Relaxed surfaces of Fe5Pd3 (C2/m)

Miller indices refer to the conventional cell with roughly a = 8.2 Å, b = 8.2 Å, c = 6.4 Å, beta = 90.2°. A slab's termination, or an adsorbate's site, needn't be the most stable one. Unless it was free, the lattice is the bulk crystal's, which may come from another functional.

A (001) slab (20 Fe and 12 Pd atoms, net moment 61.7 μB), relaxed in RPBE:
32
Lattice="5.8352 0 0 0.0206 5.8352 0 0 0 25.4598" pbc="T T F"
Pd 3.64 0.731 7.124
Pd 0.743 3.637 7.124
Pd 3.653 3.64 7.156
Fe 0.733 0.73 7.363
Fe 2.19 2.183 8.75
Fe 5.112 2.183 8.724
Fe 2.201 5.104 8.724
Fe 5.126 5.108 8.725
Fe 0.719 0.716 10.186
Fe 3.67 0.712 10.213
Fe 0.725 3.668 10.213
Fe 3.694 3.681 10.233
Pd 2.19 2.182 11.773
Pd 5.149 2.153 11.794
Pd 2.171 5.141 11.794
Fe 5.137 5.119 11.759
Fe 0.74 0.737 13.701
Pd 3.705 0.715 13.666
Pd 0.728 3.703 13.666
Pd 3.686 3.673 13.687
Fe 2.183 2.175 15.227
Fe 5.151 2.188 15.247
Fe 2.206 5.143 15.247
Fe 5.158 5.14 15.274
Fe 0.75 0.748 16.735
Fe 3.676 0.752 16.736
Fe 0.765 3.673 16.736
Fe 3.686 3.673 16.71
Fe 5.144 5.126 18.097
Pd 2.224 2.216 18.304
Pd 5.133 2.219 18.335
Pd 2.237 5.125 18.335

A (001) slab with O added as an adsorbate (40 Fe, 1 O and 24 Pd atoms, net moment 124.6 μB), relaxed in RPBE with the first 32 atoms held:
65
Lattice="-5.8147 5.8352 0 -5.8558 -5.8352 0 0 0 25.4598" pbc="T T F"
Pd -8.038 -2.195 5.906
Pd -5.112 -2.198 5.874
Pd -2.203 -2.195 5.906
Pd -8.031 0.731 5.874
Pd -2.196 0.731 5.874
Pd -5.092 3.637 5.874
Fe -5.123 -5.105 6.113
Fe -5.102 0.73 6.113
Fe -6.579 -3.652 7.474
Fe -3.666 -3.653 7.5
Fe -9.49 -0.731 7.474
Fe -6.565 -0.727 7.475
Fe -3.655 -0.731 7.474
Fe -0.73 -0.727 7.475
Fe -6.559 2.183 7.474
Fe -3.645 2.183 7.5
Fe -5.137 -5.119 8.936
Fe -5.117 0.716 8.936
Fe -7.997 -2.154 8.983
Fe -5.131 -2.168 8.963
Fe -2.162 -2.154 8.983
Fe -8 0.712 8.963
Fe -2.165 0.712 8.963
Fe -5.11 3.668 8.963
Pd -6.542 -3.682 10.544
Pd -3.666 -3.653 10.523
Pd -9.52 -0.694 10.544
Fe -6.554 -0.716 10.509
Pd -3.685 -0.694 10.544
Fe -0.719 -0.716 10.509
Pd -6.522 2.153 10.544
Pd -3.645 2.182 10.523
Pd -8.009 -2.166 12.447
Pd -2.17 -2.162 12.44
Pd -5.131 -2.137 12.415
Pd -7.97 0.712 12.415
Fe -5.096 0.737 12.434
Pd -2.108 0.706 12.418
Pd -5.116 3.725 12.418
Fe -5.124 -5.106 12.453
Fe -6.525 -3.673 14.019
Fe -3.703 -3.69 13.975
Fe -9.511 -0.677 14.019
Fe -6.534 -0.696 14.012
Fe -3.646 -0.684 13.986
Fe -6.511 2.192 13.986
Fe -3.657 2.171 13.97
Fe -0.708 -0.706 14.094
Fe -8.013 -2.17 15.42
Fe -2.223 -2.215 15.409
Fe -5.072 -2.157 15.465
Fe -5.091 0.742 15.474
Fe -2.174 0.746 15.512
Fe -7.989 0.771 15.465
Fe -5.076 3.658 15.512
Fe -5.113 -5.095 15.629
Fe -6.581 -0.743 16.841
Fe -0.87 -0.867 16.996
Pd -3.568 -3.555 17.078
Pd -6.59 -3.46 17.124
Pd -9.298 -0.743 17.124
Pd -3.641 -0.701 17.102
Pd -6.529 2.197 17.102
Pd -3.627 2.2 17.063
O -5.495 -5.476 17.602

A (001) slab with O added as an adsorbate (40 Fe, 1 O and 24 Pd atoms, net moment 124.5 μB), relaxed in RPBE with the first 32 atoms held:
65
Lattice="-5.8147 5.8352 0 -5.8558 -5.8352 0 0 0 25.4598" pbc="T T F"
Pd -8.038 -2.195 5.906
Pd -5.112 -2.198 5.874
Pd -2.203 -2.195 5.906
Pd -8.031 0.731 5.874
Pd -2.196 0.731 5.874
Pd -5.092 3.637 5.874
Fe -5.123 -5.105 6.113
Fe -5.102 0.73 6.113
Fe -6.579 -3.652 7.474
Fe -3.666 -3.653 7.5
Fe -9.49 -0.731 7.474
Fe -6.565 -0.727 7.475
Fe -3.655 -0.731 7.474
Fe -0.73 -0.727 7.475
Fe -6.559 2.183 7.474
Fe -3.645 2.183 7.5
Fe -5.137 -5.119 8.936
Fe -5.117 0.716 8.936
Fe -7.997 -2.154 8.983
Fe -5.131 -2.168 8.963
Fe -2.162 -2.154 8.983
Fe -8 0.712 8.963
Fe -2.165 0.712 8.963
Fe -5.11 3.668 8.963
Pd -6.542 -3.682 10.544
Pd -3.666 -3.653 10.523
Pd -9.52 -0.694 10.544
Fe -6.554 -0.716 10.509
Pd -3.685 -0.694 10.544
Fe -0.719 -0.716 10.509
Pd -6.522 2.153 10.544
Pd -3.645 2.182 10.523
Pd -8.011 -2.161 12.436
Pd -5.129 -2.131 12.407
Pd -7.969 0.716 12.433
Pd -2.123 0.71 12.429
Pd -7.972 3.676 12.439
Pd -5.121 3.72 12.398
Fe -10.926 0.72 12.46
Fe -5.098 0.746 12.453
Fe -6.531 -3.651 13.988
Fe -3.676 -3.655 13.973
Fe -9.508 -0.722 14.026
Fe -6.531 -0.698 14.017
Fe -3.646 -0.7 13.991
Fe -6.503 2.221 14.022
Fe -3.681 2.209 13.985
Fe -6.503 5.12 14.089
Fe -7.994 -2.186 15.447
Fe -8.006 0.758 15.446
Fe -2.206 0.795 15.427
Fe -5.104 -5.081 15.507
Fe -5.097 -2.16 15.481
Fe -2.188 -2.166 15.495
Fe -5.067 0.743 15.468
Fe -5.089 3.68 15.657
Fe -6.577 -0.676 16.844
Fe -0.848 -0.581 16.979
Pd -6.547 -3.609 17.101
Pd -3.65 -3.611 17.067
Pd -9.286 -0.685 17.133
Pd -3.642 -0.718 17.103
Pd -6.571 2.048 17.135
Pd -3.536 2.142 17.085
O -5.441 4.047 17.636

A (001) slab (40 Fe and 24 Pd atoms, net moment 124.1 μB), relaxed in RPBE with the first 32 atoms held:
64
Lattice="-5.8147 5.8352 0 -5.8558 -5.8352 0 0 0 25.4598" pbc="T T F"
Pd -8.038 -2.195 5.906
Pd -5.112 -2.198 5.874
Pd -2.203 -2.195 5.906
Pd -8.031 0.731 5.874
Pd -2.196 0.731 5.874
Pd -5.092 3.637 5.874
Fe -5.123 -5.105 6.113
Fe -5.102 0.73 6.113
Fe -6.579 -3.652 7.474
Fe -3.666 -3.653 7.5
Fe -9.49 -0.731 7.474
Fe -6.565 -0.727 7.475
Fe -3.655 -0.731 7.474
Fe -0.73 -0.727 7.475
Fe -6.559 2.183 7.474
Fe -3.645 2.183 7.5
Fe -5.137 -5.119 8.936
Fe -5.117 0.716 8.936
Fe -7.997 -2.154 8.983
Fe -5.131 -2.168 8.963
Fe -2.162 -2.154 8.983
Fe -8 0.712 8.963
Fe -2.165 0.712 8.963
Fe -5.11 3.668 8.963
Pd -6.542 -3.682 10.544
Pd -3.666 -3.653 10.523
Pd -9.52 -0.694 10.544
Fe -6.554 -0.716 10.509
Pd -3.685 -0.694 10.544
Fe -0.719 -0.716 10.509
Pd -6.522 2.153 10.544
Pd -3.645 2.182 10.523
Pd -8.004 -2.161 12.437
Pd -2.169 -2.161 12.438
Pd -5.128 -2.132 12.418
Pd -7.965 0.715 12.418
Pd -2.129 0.715 12.417
Pd -5.108 3.704 12.417
Fe -5.115 -5.097 12.451
Fe -5.095 0.738 12.451
Fe -3.672 -3.659 13.981
Fe -6.541 -3.646 14.002
Fe -9.483 -0.693 14.002
Fe -6.533 -0.695 14.029
Fe -3.648 -0.691 14.002
Fe -0.698 -0.695 14.03
Fe -6.518 2.19 14.002
Fe -3.651 2.176 13.981
Fe -5.102 -5.084 15.492
Fe -8.003 -2.16 15.47
Fe -5.088 -2.161 15.494
Fe -2.168 -2.16 15.469
Fe -7.993 0.755 15.494
Fe -5.082 0.751 15.493
Fe -2.159 0.755 15.494
Fe -5.067 3.674 15.494
Fe -6.542 -0.705 16.854
Fe -0.707 -0.704 16.853
Pd -6.555 -3.614 17.094
Pd -3.63 -3.617 17.064
Pd -9.451 -0.707 17.094
Pd -3.616 -0.707 17.095
Pd -6.534 2.222 17.095
Pd -3.61 2.218 17.066
